Relaxed structures from a DFT study of Cl at the coincidence interface of Rh(111) with two sheets of graphene

They can include metastable forms and reference structures, such as a clean host or a free molecule. Learned potentials proposed many of the starting structures, and made any amorphous part.

A periodic cell (C64ClRh91), relaxed in r2SCAN+rVV10 with the first 45 atoms held:
156
Lattice="9.3746 2.3196 0 -6.6962 6.9589 0 0 0 22.1977" pbc="T T T"
C -3.356 3.497 15.655
C 5.347 3.485 15.655
C 4 3.873 15.656
C 6.356 4.457 15.656
C 3.663 5.233 15.655
C 4.673 6.205 15.656
C 5.68 2.144 15.91
C 3.005 2.914 15.913
C 7.684 4.075 15.913
C -2.361 4.456 15.91
C 2.336 5.615 15.91
C 4.34 7.546 15.913
C 4.676 1.186 16.094
C 3.344 1.572 16.113
C 7.012 1.767 16.105
C -0.698 2.72 16.113
C 8.012 2.727 16.094
C 1.674 3.304 16.094
C -1.03 4.066 16.094
C 1.343 4.65 16.105
C -2.7 5.798 16.105
C -4.032 6.185 16.094
C 2.008 6.963 16.094
C 3.008 7.923 16.113
C 2.346 0.584 16.37
C 0.992 0.979 16.419
C 0.657 2.349 16.37
C 9.347 2.323 16.37
C -0.012 5.023 16.354
C -0.347 6.391 16.391
C -1.7 6.785 16.354
C 0.67 7.366 16.354
Rh 0.968 2.531 18.628
Rh 9.034 2.502 18.628
Rh -0.329 4.842 18.623
Rh -4.348 7.182 18.628
Rh -1.699 7.15 18.623
Rh 0.985 7.182 18.623
Rh -1.703 2.513 18.7
Rh 3.668 2.546 18.7
Rh 6.334 2.536 18.697
Rh -3.027 4.827 18.697
Rh 5.01 4.845 18.724
Rh 2.348 4.853 18.697
Rh 3.69 7.157 18.7
Rh 0.992 0.979 0.769
Rh 3.674 0.979 0.775
Rh -3.028 3.299 0.774
Rh -0.349 3.302 0.775
Rh 2.332 3.3 0.773
Rh 5.011 3.3 0.774
Rh 7.686 3.298 0.774
Rh -4.364 5.616 0.773
Rh -1.687 5.618 0.769
Rh 0.992 5.617 0.769
Rh 3.671 5.616 0.773
Rh -0.347 7.938 0.769
Rh 2.329 7.934 0.775
Rh 0.987 2.528 2.949
Rh 9.027 2.521 2.949
Rh -4.362 7.168 2.949
Rh -1.69 2.523 2.956
Rh 3.668 2.529 2.956
Rh 6.351 2.521 2.952
Rh -0.352 4.846 2.951
Rh 2.325 4.845 2.953
Rh 5.009 4.845 2.954
Rh -3.024 4.85 2.953
Rh -1.685 7.168 2.951
Rh 0.993 7.162 2.951
Rh 3.673 7.164 2.955
Rh -0.354 1.733 5.116
Rh 2.314 1.768 5.116
Rh 5 1.761 5.135
Rh -1.691 4.061 5.135
Rh 0.989 4.068 5.133
Rh 3.669 4.077 5.142
Rh 6.345 4.071 5.142
Rh -5.685 6.399 5.115
Rh -3.03 6.397 5.134
Rh -0.348 6.392 5.129
Rh 2.342 6.397 5.135
Rh 5.012 6.392 5.142
Rh 0.996 8.712 5.134
Rh 0.99 0.98 7.275
Rh 3.66 0.985 7.284
Rh -3.027 3.297 7.305
Rh -0.348 3.289 7.283
Rh 2.327 3.302 7.295
Rh 5.006 3.301 7.305
Rh 7.685 3.296 7.296
Rh -4.363 5.62 7.297
Rh -1.69 5.614 7.264
Rh 0.996 5.621 7.265
Rh 3.671 5.621 7.304
Rh -0.353 7.943 7.266
Rh 2.338 7.944 7.284
Rh -1.686 2.506 9.447
Rh 0.995 2.506 9.44
Rh 3.65 2.535 9.447
Rh 9.041 2.539 9.441
Rh 6.343 2.56 9.446
Rh -0.339 4.727 9.389
Rh -3.054 4.825 9.447
Rh 2.361 4.832 9.446
Rh -4.387 7.172 9.441
Rh -1.797 7.217 9.39
Rh 1.091 7.231 9.392
Rh 3.686 7.175 9.447
Rh 5.009 4.846 9.469
Cl -0.351 6.394 10.878
C 5.391 3.526 12.649
C 5.055 4.886 12.552
C 3.709 5.275 12.646
C -1.64 1.793 12.723
C 4.388 2.557 12.75
C 3.044 2.952 12.713
C 6.729 3.136 12.749
C -3.31 3.538 12.658
C 2.701 4.311 12.74
C -4.989 5.275 12.722
C 3.372 6.628 12.749
C 0.03 0.051 12.808
C 2.381 0.632 12.811
C -0.303 1.407 12.783
C 2.042 1.987 12.777
C 0.701 2.378 12.809
C -1.971 3.154 12.764
C -3.641 4.892 12.758
C -5.324 6.626 12.782
C 4.722 1.218 13.012
C 7.06 1.795 13.003
C 0.367 3.726 12.971
C -0.977 4.112 13.024
C 1.375 4.696 13.002
C -2.646 5.848 13.02
C 2.044 7.009 13.005
C -2.981 7.206 12.974
C 1.707 8.366 12.964
C -1.315 5.457 13.236
C 1.048 6.043 13.217
C -0.64 7.797 13.22
C -0.301 6.433 13.398
Rh -0.34 1.75 20.823
Rh 2.325 1.748 20.823
Rh 5.012 1.738 20.816
Rh -1.675 4.081 20.816
Rh 0.984 4.061 20.807
Rh 3.661 4.064 20.826
Rh 6.361 4.067 20.826
Rh -5.706 6.401 20.823
Rh -3.033 6.404 20.807
Rh -0.348 6.392 20.807
Rh 2.317 6.397 20.816
Rh 5.007 6.404 20.826
Rh 1.005 8.71 20.808

A periodic cell (C64ClRh91), relaxed in r2SCAN+rVV10 with the first 45 atoms held:
156
Lattice="9.3746 2.3196 0 -6.6962 6.9589 0 0 0 22.1977" pbc="T T T"
C -3.356 3.497 15.655
C 5.347 3.485 15.655
C 4 3.873 15.656
C 6.356 4.457 15.656
C 3.663 5.233 15.655
C 4.673 6.205 15.656
C 5.68 2.144 15.91
C 3.005 2.914 15.913
C 7.684 4.075 15.913
C -2.361 4.456 15.91
C 2.336 5.615 15.91
C 4.34 7.546 15.913
C 4.676 1.186 16.094
C 3.344 1.572 16.113
C 7.012 1.767 16.105
C -0.698 2.72 16.113
C 8.012 2.727 16.094
C 1.674 3.304 16.094
C -1.03 4.066 16.094
C 1.343 4.65 16.105
C -2.7 5.798 16.105
C -4.032 6.185 16.094
C 2.008 6.963 16.094
C 3.008 7.923 16.113
C 2.346 0.584 16.37
C 0.992 0.979 16.419
C 0.657 2.349 16.37
C 9.347 2.323 16.37
C -0.012 5.023 16.354
C -0.347 6.391 16.391
C -1.7 6.785 16.354
C 0.67 7.366 16.354
Rh 0.968 2.531 18.628
Rh 9.034 2.502 18.628
Rh -0.329 4.842 18.623
Rh -4.348 7.182 18.628
Rh -1.699 7.15 18.623
Rh 0.985 7.182 18.623
Rh -1.703 2.513 18.7
Rh 3.668 2.546 18.7
Rh 6.334 2.536 18.697
Rh -3.027 4.827 18.697
Rh 5.01 4.845 18.724
Rh 2.348 4.853 18.697
Rh 3.69 7.157 18.7
Rh 0.992 0.979 0.778
Rh 3.677 0.978 0.772
Rh -3.027 3.3 0.771
Rh -0.35 3.305 0.773
Rh 2.332 3.299 0.775
Rh 5.012 3.3 0.771
Rh 7.687 3.298 0.776
Rh -4.364 5.617 0.775
Rh -1.687 5.62 0.766
Rh 0.991 5.617 0.766
Rh 3.671 5.616 0.771
Rh -0.346 7.938 0.766
Rh 2.328 7.932 0.772
Rh 6.354 2.523 2.948
Rh 2.325 4.843 2.947
Rh 5.009 4.846 2.943
Rh -3.026 4.853 2.948
Rh -1.683 2.524 2.952
Rh 0.991 2.524 2.957
Rh 3.667 2.524 2.952
Rh 9.03 2.526 2.956
Rh -0.349 4.846 2.95
Rh -4.367 7.168 2.956
Rh -1.686 7.167 2.95
Rh 0.993 7.164 2.95
Rh 3.669 7.169 2.952
Rh -0.358 1.758 5.13
Rh 2.34 1.761 5.13
Rh 5.02 1.758 5.126
Rh -1.696 4.081 5.125
Rh 0.989 4.076 5.134
Rh 3.675 4.08 5.128
Rh 6.34 4.075 5.128
Rh -5.704 6.381 5.13
Rh -3.023 6.394 5.135
Rh -0.347 6.394 5.138
Rh 2.329 6.382 5.126
Rh 5.012 6.385 5.127
Rh 0.991 8.71 5.134
Rh 0.991 0.98 7.241
Rh 3.68 0.988 7.277
Rh -3.026 3.299 7.291
Rh -0.359 3.306 7.276
Rh 2.337 3.304 7.281
Rh 5.007 3.301 7.292
Rh 7.682 3.304 7.282
Rh -4.366 5.612 7.282
Rh -1.69 5.623 7.295
Rh 0.99 5.617 7.295
Rh 3.671 5.621 7.292
Rh -0.344 7.941 7.295
Rh 2.331 7.927 7.278
Rh -1.716 2.538 9.43
Rh 3.694 2.548 9.434
Rh 6.332 2.525 9.445
Rh 8.934 2.463 9.393
Rh 0.982 2.644 9.389
Rh -3.015 4.833 9.448
Rh -0.364 4.865 9.444
Rh 2.337 4.862 9.448
Rh -4.261 7.116 9.391
Rh 0.984 7.144 9.444
Rh 3.676 7.135 9.433
Rh -1.664 7.171 9.443
Rh 5.01 4.847 9.461
Cl 0.997 0.988 10.863
C -3.264 3.573 12.632
C 5.438 3.563 12.621
C 5.102 4.922 12.558
C 3.756 5.312 12.614
C 4.427 2.598 12.742
C 2.753 4.339 12.735
C -1.924 3.18 12.771
C 6.78 3.181 12.774
C 1.418 4.728 12.847
C -3.605 4.927 12.766
C -1.259 5.502 12.839
C 1.083 6.083 12.832
C 3.427 6.669 12.762
C -0.591 7.821 12.84
C 4.764 1.249 12.854
C -1.589 1.827 12.902
C 7.111 1.83 12.88
C 3.085 2.983 12.852
C -0.924 4.148 12.869
C -4.944 5.316 12.894
C -2.6 5.889 12.868
C -0.255 6.469 12.869
C 2.089 7.052 12.871
C 0.415 3.761 12.984
C -2.936 7.242 12.985
C 1.753 8.403 13.016
C 0.07 0.081 13.234
C 2.434 0.667 13.196
C -0.27 1.448 13.207
C 2.098 2.032 13.163
C 0.747 2.421 13.199
C -5.274 6.647 13.202
Rh -0.338 1.75 20.825
Rh 2.324 1.746 20.825
Rh 5.011 1.738 20.814
Rh -1.675 4.08 20.815
Rh 0.986 4.059 20.807
Rh 3.661 4.063 20.825
Rh 6.362 4.067 20.826
Rh -5.707 6.402 20.825
Rh -3.035 6.404 20.807
Rh -0.348 6.392 20.805
Rh 2.318 6.398 20.814
Rh 5.007 6.405 20.825
Rh 1.007 8.713 20.807

A periodic cell (C64Rh91), relaxed in r2SCAN+rVV10 with the first 45 atoms held:
155
Lattice="9.3746 2.3196 0 -6.6962 6.9589 0 0 0 22.1977" pbc="T T T"
C -3.356 3.497 15.655
C 5.347 3.485 15.655
C 4 3.873 15.656
C 6.356 4.457 15.656
C 3.663 5.233 15.655
C 4.673 6.205 15.656
C 5.68 2.144 15.91
C 3.005 2.914 15.913
C 7.684 4.075 15.913
C -2.361 4.456 15.91
C 2.336 5.615 15.91
C 4.34 7.546 15.913
C 4.676 1.186 16.094
C 3.344 1.572 16.113
C 7.012 1.767 16.105
C -0.698 2.72 16.113
C 8.012 2.727 16.094
C 1.674 3.304 16.094
C -1.03 4.066 16.094
C 1.343 4.65 16.105
C -2.7 5.798 16.105
C -4.032 6.185 16.094
C 2.008 6.963 16.094
C 3.008 7.923 16.113
C 2.346 0.584 16.37
C 0.992 0.979 16.419
C 0.657 2.349 16.37
C 9.347 2.323 16.37
C -0.012 5.023 16.354
C -0.347 6.391 16.391
C -1.7 6.785 16.354
C 0.67 7.366 16.354
Rh 0.968 2.531 18.628
Rh 9.034 2.502 18.628
Rh -0.329 4.842 18.623
Rh -4.348 7.182 18.628
Rh -1.699 7.15 18.623
Rh 0.985 7.182 18.623
Rh -1.703 2.513 18.7
Rh 3.668 2.546 18.7
Rh 6.334 2.536 18.697
Rh -3.027 4.827 18.697
Rh 5.01 4.845 18.724
Rh 2.348 4.853 18.697
Rh 3.69 7.157 18.7
Rh 0.991 0.979 0.808
Rh 3.676 0.977 0.805
Rh -3.029 3.299 0.805
Rh -0.35 3.304 0.805
Rh 2.331 3.299 0.807
Rh 5.011 3.299 0.805
Rh 7.686 3.298 0.808
Rh -4.365 5.616 0.808
Rh -1.688 5.618 0.799
Rh 0.991 5.617 0.799
Rh 3.67 5.615 0.805
Rh -0.347 7.937 0.8
Rh 2.327 7.932 0.805
Rh -1.687 2.522 3.002
Rh 0.989 2.523 3.003
Rh 3.666 2.525 3.002
Rh 6.35 2.522 2.998
Rh 9.028 2.525 3.003
Rh -3.026 4.849 2.998
Rh -0.351 4.844 2.997
Rh 2.326 4.844 2.998
Rh 5.008 4.845 2.995
Rh -4.368 7.166 3.002
Rh -1.688 7.167 2.997
Rh 0.992 7.164 2.997
Rh 3.67 7.167 3.001
Rh -0.351 1.752 5.198
Rh 2.329 1.754 5.198
Rh 5.007 1.754 5.196
Rh -1.69 4.072 5.196
Rh 0.989 4.074 5.195
Rh 3.669 4.074 5.197
Rh 6.345 4.072 5.197
Rh -5.706 6.391 5.197
Rh -3.027 6.392 5.195
Rh -0.35 6.392 5.196
Rh 2.33 6.391 5.196
Rh 5.008 6.391 5.196
Rh 0.988 8.71 5.195
Rh 0.989 0.979 7.359
Rh 3.667 0.979 7.36
Rh -3.03 3.297 7.366
Rh -0.35 3.298 7.361
Rh 2.329 3.298 7.363
Rh 5.007 3.3 7.367
Rh 7.685 3.299 7.363
Rh -4.369 5.618 7.362
Rh -1.691 5.617 7.363
Rh 0.99 5.618 7.363
Rh 3.669 5.618 7.366
Rh -0.35 7.94 7.364
Rh 2.328 7.938 7.361
Rh -1.689 2.526 9.518
Rh 0.982 2.522 9.511
Rh 3.666 2.52 9.517
Rh 6.354 2.52 9.517
Rh 9.028 2.52 9.513
Rh -0.356 4.844 9.508
Rh 2.32 4.836 9.514
Rh 5.005 4.844 9.532
Rh -3.031 4.854 9.514
Rh -4.368 7.169 9.511
Rh -1.687 7.166 9.509
Rh 0.99 7.157 9.509
Rh 3.665 7.164 9.517
C 5.293 3.46 12.54
C 4.958 4.817 12.477
C 5.966 5.786 12.54
C 4.288 2.495 12.62
C 2.949 2.884 12.643
C -2.069 3.079 12.613
C 6.633 3.074 12.604
C 7.639 4.044 12.619
C 2.612 4.239 12.634
C -3.743 4.818 12.616
C 3.616 5.205 12.551
C 3.282 6.558 12.62
C 4.289 7.525 12.626
C 2.281 0.564 12.721
C 4.624 1.144 12.742
C -0.399 1.338 12.701
C 6.965 1.724 12.732
C 1.946 1.918 12.717
C 0.606 2.305 12.727
C 9.31 2.304 12.709
C -1.068 4.044 12.748
C -2.741 5.782 12.743
C -5.421 6.556 12.703
C 1.945 6.943 12.742
C 1.609 8.296 12.744
C 0.272 3.658 12.767
C 1.276 4.626 12.76
C -1.403 5.396 12.807
C 0.941 5.978 12.811
C -3.076 7.135 12.756
C -0.734 7.717 12.798
C -0.399 6.364 12.858
Rh -0.339 1.75 20.843
Rh 2.324 1.746 20.843
Rh 5.011 1.738 20.833
Rh -1.676 4.08 20.833
Rh 0.986 4.06 20.824
Rh 3.66 4.064 20.842
Rh 6.36 4.067 20.843
Rh -5.707 6.401 20.843
Rh -3.035 6.402 20.824
Rh -0.348 6.392 20.824
Rh 2.317 6.397 20.833
Rh 5.007 6.404 20.842
Rh 1.005 8.713 20.824

A periodic cell (C64ClRh90), relaxed in r2SCAN+rVV10 with the first 45 atoms held:
155
Lattice="9.3746 2.3196 0 -6.6962 6.9589 0 0 0 22.1977" pbc="T T T"
C -3.356 3.497 15.655
C 5.347 3.485 15.655
C 4 3.873 15.656
C 6.356 4.457 15.656
C 3.663 5.233 15.655
C 4.673 6.205 15.656
C 5.68 2.144 15.91
C 3.005 2.914 15.913
C 7.684 4.075 15.913
C -2.361 4.456 15.91
C 2.336 5.615 15.91
C 4.34 7.546 15.913
C 4.676 1.186 16.094
C 3.344 1.572 16.113
C 7.012 1.767 16.105
C -0.698 2.72 16.113
C 8.012 2.727 16.094
C 1.674 3.304 16.094
C -1.03 4.066 16.094
C 1.343 4.65 16.105
C -2.7 5.798 16.105
C -4.032 6.185 16.094
C 2.008 6.963 16.094
C 3.008 7.923 16.113
C 2.346 0.584 16.37
C 0.992 0.979 16.419
C 0.657 2.349 16.37
C 9.347 2.323 16.37
C -0.012 5.023 16.354
C -0.347 6.391 16.391
C -1.7 6.785 16.354
C 0.67 7.366 16.354
Rh 0.968 2.531 18.628
Rh 9.034 2.502 18.628
Rh -0.329 4.842 18.623
Rh -4.348 7.182 18.628
Rh -1.699 7.15 18.623
Rh 0.985 7.182 18.623
Rh -1.703 2.513 18.7
Rh 3.668 2.546 18.7
Rh 6.334 2.536 18.697
Rh -3.027 4.827 18.697
Rh 5.01 4.845 18.724
Rh 2.348 4.853 18.697
Rh 3.69 7.157 18.7
Rh 0.993 0.978 0.8
Rh 3.678 0.978 0.797
Rh -3.029 3.299 0.8
Rh -0.351 3.304 0.797
Rh 2.333 3.299 0.8
Rh 5.011 3.301 0.797
Rh 7.687 3.298 0.8
Rh -4.362 5.615 0.805
Rh -1.686 5.618 0.791
Rh 0.992 5.617 0.79
Rh 3.671 5.617 0.798
Rh -0.346 7.938 0.792
Rh 2.33 7.933 0.798
Rh -1.682 2.522 2.987
Rh 0.991 2.522 2.995
Rh 3.664 2.521 2.989
Rh 6.351 2.522 2.987
Rh 9.028 2.527 2.99
Rh -3.016 4.845 2.994
Rh -0.345 4.843 2.984
Rh 2.325 4.843 2.981
Rh 5.004 4.841 2.993
Rh -4.366 7.167 2.99
Rh -1.687 7.167 2.986
Rh 0.992 7.164 2.985
Rh 3.671 7.175 2.997
Rh -0.349 1.756 5.182
Rh 2.33 1.757 5.184
Rh 5.009 1.754 5.182
Rh -1.695 4.077 5.169
Rh 0.992 4.069 5.185
Rh 3.678 4.073 5.166
Rh 6.351 4.074 5.184
Rh -5.705 6.376 5.175
Rh -3.025 6.395 5.184
Rh -0.348 6.389 5.181
Rh 2.329 6.381 5.174
Rh 5.009 6.389 5.185
Rh 0.991 8.708 5.181
Rh 0.988 0.985 7.317
Rh 3.655 0.992 7.348
Rh -3.019 3.301 7.346
Rh 5.009 3.304 7.341
Rh 7.7 3.313 7.342
Rh -4.369 5.621 7.345
Rh -1.689 5.617 7.339
Rh 0.996 5.603 7.348
Rh 3.673 5.609 7.336
Rh -0.348 7.94 7.34
Rh 2.33 7.931 7.336
Rh -0.327 3.295 7.357
Rh 2.317 3.291 7.367
Rh 3.716 2.533 9.484
Rh 6.336 2.521 9.497
Rh 8.965 2.466 9.497
Rh -1.697 2.56 9.492
Rh 5.02 4.849 9.509
Rh -3.027 4.864 9.494
Rh -0.357 4.876 9.474
Rh 2.345 4.865 9.482
Rh -4.352 7.141 9.507
Rh 3.658 7.146 9.492
Rh -1.684 7.159 9.496
Rh 0.992 7.158 9.494
Cl 0.89 1.975 10.23
C 5.098 4.904 12.488
C 5.767 2.197 12.645
C 4.088 3.934 12.57
C 6.442 4.516 12.586
C -3.608 4.909 12.637
C 2.416 5.678 12.642
C 4.762 6.262 12.551
C 3.422 6.65 12.619
C 4.422 2.583 12.654
C -1.929 3.162 12.694
C 6.776 3.164 12.665
C 2.748 4.32 12.667
C -2.267 4.518 12.671
C -1.265 5.484 12.742
C 1.079 6.064 12.725
C -1.6 6.838 12.737
C 0.745 7.419 12.73
C -0.595 7.805 12.719
C 3.421 1.621 12.831
C 8.11 2.78 12.838
C 0.075 5.096 12.774
C -3.944 6.258 12.794
C -2.939 7.225 12.806
C 3.09 7.999 12.788
C 1.75 8.385 12.801
C -0.598 2.777 12.893
C 1.752 3.36 12.879
C 0.41 3.745 12.882
C -5.282 6.644 12.904
C 1.08 1.036 13.045
C -0.264 1.424 12.982
C 2.088 2.007 12.974
Rh -0.338 1.75 20.839
Rh 2.325 1.746 20.838
Rh 5.012 1.738 20.83
Rh -1.674 4.081 20.826
Rh 0.987 4.058 20.821
Rh 3.662 4.063 20.835
Rh 6.361 4.068 20.84
Rh -5.706 6.401 20.837
Rh -3.034 6.402 20.821
Rh -0.347 6.393 20.82
Rh 2.319 6.397 20.83
Rh 5.008 6.404 20.842
Rh 1.006 8.712 20.821

A periodic cell (C64Rh91), relaxed in r2SCAN+rVV10 with the first 45 atoms held:
155
Lattice="9.3746 2.3196 0 -6.6962 6.9589 0 0 0 22.1977" pbc="T T T"
C -3.356 3.497 15.655
C 5.347 3.485 15.655
C 4 3.873 15.656
C 6.356 4.457 15.656
C 3.663 5.233 15.655
C 4.673 6.205 15.656
C 5.68 2.144 15.91
C 3.005 2.914 15.913
C 7.684 4.075 15.913
C -2.361 4.456 15.91
C 2.336 5.615 15.91
C 4.34 7.546 15.913
C 4.676 1.186 16.094
C 3.344 1.572 16.113
C 7.012 1.767 16.105
C -0.698 2.72 16.113
C 8.012 2.727 16.094
C 1.674 3.304 16.094
C -1.03 4.066 16.094
C 1.343 4.65 16.105
C -2.7 5.798 16.105
C -4.032 6.185 16.094
C 2.008 6.963 16.094
C 3.008 7.923 16.113
C 2.346 0.584 16.37
C 0.992 0.979 16.419
C 0.657 2.349 16.37
C 9.347 2.323 16.37
C -0.012 5.023 16.354
C -0.347 6.391 16.391
C -1.7 6.785 16.354
C 0.67 7.366 16.354
Rh 0.968 2.531 18.628
Rh 9.034 2.502 18.628
Rh -0.329 4.842 18.623
Rh -4.348 7.182 18.628
Rh -1.699 7.15 18.623
Rh 0.985 7.182 18.623
Rh -1.703 2.513 18.7
Rh 3.668 2.546 18.7
Rh 6.334 2.536 18.697
Rh -3.027 4.827 18.697
Rh 5.01 4.845 18.724
Rh 2.348 4.853 18.697
Rh 3.69 7.157 18.7
Rh 0.992 0.978 0.809
Rh 3.677 0.977 0.805
Rh -3.027 3.299 0.805
Rh -0.349 3.303 0.805
Rh 2.332 3.299 0.808
Rh 5.012 3.299 0.805
Rh 7.687 3.297 0.808
Rh -4.364 5.616 0.808
Rh -1.686 5.618 0.799
Rh 0.992 5.617 0.799
Rh 3.671 5.615 0.804
Rh -0.346 7.937 0.8
Rh 2.328 7.932 0.805
Rh -1.685 2.522 3.002
Rh 0.991 2.523 3.005
Rh 3.668 2.525 3.002
Rh 6.351 2.522 2.997
Rh 9.029 2.525 3.005
Rh -3.024 4.848 2.998
Rh -0.348 4.843 2.998
Rh 2.328 4.844 2.998
Rh 5.01 4.845 2.994
Rh -4.366 7.166 3.004
Rh -1.687 7.166 2.998
Rh 0.994 7.164 2.998
Rh 3.672 7.167 3.002
Rh -0.349 1.752 5.2
Rh 2.332 1.754 5.2
Rh 5.011 1.753 5.196
Rh -1.688 4.072 5.196
Rh 0.991 4.073 5.197
Rh 3.671 4.073 5.195
Rh 6.348 4.072 5.195
Rh -5.704 6.39 5.2
Rh -3.025 6.392 5.197
Rh -0.347 6.391 5.197
Rh 2.331 6.39 5.196
Rh 5.01 6.39 5.194
Rh 0.991 8.71 5.197
Rh 0.992 0.978 7.361
Rh 3.672 0.979 7.362
Rh -3.029 3.297 7.364
Rh -0.348 3.299 7.363
Rh 2.334 3.3 7.364
Rh 5.01 3.301 7.364
Rh 7.685 3.3 7.364
Rh -4.366 5.614 7.364
Rh -1.688 5.616 7.364
Rh 0.994 5.618 7.364
Rh 3.673 5.616 7.365
Rh -0.349 7.938 7.364
Rh 2.331 7.936 7.363
Rh -1.68 2.53 9.517
Rh 0.996 2.521 9.508
Rh 3.673 2.514 9.515
Rh 6.353 2.521 9.517
Rh 9.027 2.529 9.509
Rh -3.028 4.847 9.518
Rh -0.344 4.845 9.513
Rh 2.329 4.84 9.518
Rh 5.01 4.842 9.534
Rh -4.371 7.16 9.508
Rh -1.688 7.158 9.512
Rh 0.988 7.165 9.513
Rh 3.66 7.165 9.517
C 4.038 3.854 12.538
C 6.389 4.435 12.538
C 5.046 4.823 12.466
C 4.711 6.18 12.53
C 5.715 2.115 12.631
C 4.373 2.502 12.62
C -1.982 3.081 12.617
C 6.723 3.082 12.615
C 2.699 4.242 12.613
C -2.319 4.437 12.63
C -3.659 4.827 12.611
C 2.366 5.597 12.62
C 3.372 6.567 12.604
C -0.647 2.695 12.748
C 8.06 2.697 12.74
C 1.697 3.276 12.746
C 0.023 5.016 12.725
C -1.316 5.403 12.714
C 1.029 5.982 12.705
C -3.994 6.177 12.741
C -1.651 6.757 12.727
C 0.694 7.336 12.717
C -0.646 7.724 12.712
C 3.039 7.916 12.734
C 1.699 8.303 12.749
C -0.312 1.343 12.805
C 3.371 1.539 12.75
C 2.032 1.925 12.809
C 0.358 3.662 12.761
C -5.332 6.563 12.799
C -2.99 7.144 12.762
C 1.028 0.957 12.858
Rh -0.339 1.75 20.843
Rh 2.324 1.746 20.843
Rh 5.011 1.739 20.833
Rh -1.676 4.08 20.833
Rh 0.987 4.06 20.824
Rh 3.661 4.064 20.842
Rh 6.361 4.067 20.843
Rh -5.706 6.401 20.843
Rh -3.034 6.402 20.824
Rh -0.347 6.392 20.824
Rh 2.318 6.397 20.833
Rh 5.007 6.404 20.843
Rh 1.006 8.713 20.824

A periodic cell (C64ClRh90), relaxed in r2SCAN+rVV10 with the first 45 atoms held:
155
Lattice="9.3746 2.3196 0 -6.6962 6.9589 0 0 0 22.1977" pbc="T T T"
C -3.356 3.497 15.655
C 5.347 3.485 15.655
C 4 3.873 15.656
C 6.356 4.457 15.656
C 3.663 5.233 15.655
C 4.673 6.205 15.656
C 5.68 2.144 15.91
C 3.005 2.914 15.913
C 7.684 4.075 15.913
C -2.361 4.456 15.91
C 2.336 5.615 15.91
C 4.34 7.546 15.913
C 4.676 1.186 16.094
C 3.344 1.572 16.113
C 7.012 1.767 16.105
C -0.698 2.72 16.113
C 8.012 2.727 16.094
C 1.674 3.304 16.094
C -1.03 4.066 16.094
C 1.343 4.65 16.105
C -2.7 5.798 16.105
C -4.032 6.185 16.094
C 2.008 6.963 16.094
C 3.008 7.923 16.113
C 2.346 0.584 16.37
C 0.992 0.979 16.419
C 0.657 2.349 16.37
C 9.347 2.323 16.37
C -0.012 5.023 16.354
C -0.347 6.391 16.391
C -1.7 6.785 16.354
C 0.67 7.366 16.354
Rh 0.968 2.531 18.628
Rh 9.034 2.502 18.628
Rh -0.329 4.842 18.623
Rh -4.348 7.182 18.628
Rh -1.699 7.15 18.623
Rh 0.985 7.182 18.623
Rh -1.703 2.513 18.7
Rh 3.668 2.546 18.7
Rh 6.334 2.536 18.697
Rh -3.027 4.827 18.697
Rh 5.01 4.845 18.724
Rh 2.348 4.853 18.697
Rh 3.69 7.157 18.7
Rh 0.994 0.979 0.801
Rh 3.676 0.978 0.796
Rh -3.028 3.3 0.797
Rh -0.348 3.304 0.798
Rh 2.333 3.3 0.798
Rh 5.011 3.301 0.797
Rh 7.689 3.3 0.799
Rh -4.365 5.617 0.803
Rh -1.687 5.619 0.791
Rh 0.992 5.619 0.791
Rh 3.669 5.617 0.797
Rh -0.346 7.939 0.792
Rh 2.329 7.936 0.801
Rh -1.686 2.528 2.989
Rh 0.992 2.529 2.99
Rh 3.669 2.529 2.99
Rh 6.351 2.524 2.986
Rh 9.029 2.536 3
Rh -3.024 4.85 2.984
Rh -0.349 4.846 2.989
Rh 2.326 4.844 2.984
Rh 5.011 4.846 2.983
Rh -4.359 7.167 2.998
Rh -1.684 7.168 2.982
Rh 0.993 7.165 2.982
Rh 3.666 7.165 2.996
Rh -0.351 1.75 5.172
Rh 2.326 1.763 5.179
Rh 5.008 1.757 5.181
Rh -1.684 4.076 5.186
Rh 0.99 4.077 5.183
Rh 3.671 4.077 5.182
Rh 6.348 4.076 5.18
Rh -5.698 6.397 5.184
Rh -3.031 6.401 5.167
Rh -0.347 6.392 5.177
Rh 2.343 6.401 5.168
Rh 5.017 6.393 5.181
Rh 0.989 8.712 5.182
Rh 0.99 0.987 7.333
Rh 3.674 0.979 7.339
Rh 5.009 3.301 7.344
Rh 7.691 3.305 7.339
Rh -4.358 5.621 7.337
Rh -1.676 5.613 7.341
Rh 0.989 5.612 7.332
Rh 3.669 5.621 7.344
Rh -0.347 7.925 7.338
Rh 2.332 7.942 7.331
Rh -3.012 3.307 7.354
Rh -0.348 3.324 7.372
Rh 2.318 3.307 7.351
Rh -1.701 2.5 9.478
Rh 0.995 2.495 9.475
Rh 3.672 2.509 9.497
Rh 6.356 2.546 9.497
Rh 9.03 2.531 9.485
Rh -3.075 4.842 9.492
Rh 2.343 4.819 9.502
Rh 4.995 4.84 9.514
Rh -4.37 7.17 9.488
Rh -1.716 7.183 9.5
Rh 1.065 7.22 9.497
Rh 3.683 7.167 9.489
Cl -0.241 5.405 10.233
C 4.985 4.833 12.494
C 4.317 2.508 12.639
C 6.66 3.087 12.629
C 5.321 3.475 12.559
C 3.641 5.22 12.585
C 5.995 5.802 12.58
C 4.316 7.539 12.649
C 2.309 0.578 12.735
C -0.372 1.353 12.729
C 1.973 1.933 12.733
C 9.337 2.318 12.73
C 2.975 2.899 12.662
C -2.04 3.096 12.681
C 7.666 4.059 12.652
C 2.637 4.255 12.683
C -3.714 4.834 12.662
C -5.393 6.571 12.718
C 3.307 6.573 12.663
C 4.652 1.159 12.8
C 6.993 1.738 12.791
C 0.633 2.321 12.77
C -2.713 5.796 12.84
C 1.972 6.956 12.831
C -3.049 7.151 12.809
C 1.637 8.31 12.8
C 0.298 3.672 12.881
C -1.044 4.057 12.889
C 1.306 4.639 12.883
C -0.706 7.732 12.908
C -1.38 5.41 12.983
C 0.972 5.993 12.973
C -0.372 6.381 13.045
Rh 2.325 1.747 20.839
Rh 5.012 1.74 20.829
Rh -0.339 1.751 20.835
Rh -1.675 4.081 20.829
Rh 0.986 4.061 20.82
Rh 3.662 4.065 20.84
Rh 6.361 4.068 20.839
Rh -5.705 6.402 20.842
Rh -3.033 6.404 20.817
Rh -0.347 6.393 20.819
Rh 2.318 6.397 20.826
Rh 5.007 6.406 20.839
Rh 1.007 8.713 20.822
